Relaxed crystal structures

EuRuIn5 (P4/mmm), relaxed in r2SCAN:
{"group": "P4/mmm", "cell": {"a": 4.667, "c": 7.582}, "sites": [["Eu", "1a", 0, 0, 0], ["Ru", "1b", 0, 0, 0.5], ["In", "1c", 0.5, 0.5, 0], ["In", "4i", 0, 0.5, 0.3054]]}

UCoGa5 (P4/mmm), relaxed in r2SCAN:
{"group": "P4/mmm", "cell": {"a": 4.437, "c": 6.538}, "sites": [["U", "1a", 0, 0, 0], ["Ga", "1b", 0, 0, 0.5], ["Co", "1c", 0.5, 0.5, 0], ["Ga", "4i", 0, 0.5, 0.2843]]}

GdRhIn5 (P4/mmm), relaxed in r2SCAN:
{"group": "P4/mmm", "cell": {"a": 4.638, "c": 7.473}, "sites": [["Gd", "1a", 0, 0, 0], ["Rh", "1b", 0, 0, 0.5], ["In", "1c", 0.5, 0.5, 0], ["In", "4i", 0, 0.5, 0.3025]]}

NpCoGa5 (P4/mmm), relaxed in r2SCAN:
{"group": "P4/mmm", "cell": {"a": 4.225, "c": 6.727}, "sites": [["Np", "1a", 0, 0, 0], ["Co", "1b", 0, 0, 0.5], ["Ga", "1c", 0.5, 0.5, 0], ["Ga", "4i", 0, 0.5, 0.3108]]}

NpRhGa5 (P4/mmm), relaxed in r2SCAN:
{"group": "P4/mmm", "cell": {"a": 4.313, "c": 6.817}, "sites": [["Np", "1a", 0, 0, 0], ["Rh", "1b", 0, 0, 0.5], ["Ga", "1c", 0.5, 0.5, 0], ["Ga", "4i", 0, 0.5, 0.3032]]}

UAuGa5 (P4/mmm), relaxed in r2SCAN:
{"group": "P4/mmm", "cell": {"a": 4.397, "c": 6.927}, "sites": [["U", "1a", 0, 0, 0], ["Au", "1b", 0, 0, 0.5], ["Ga", "1c", 0.5, 0.5, 0], ["Ga", "4i", 0, 0.5, 0.2871]]}
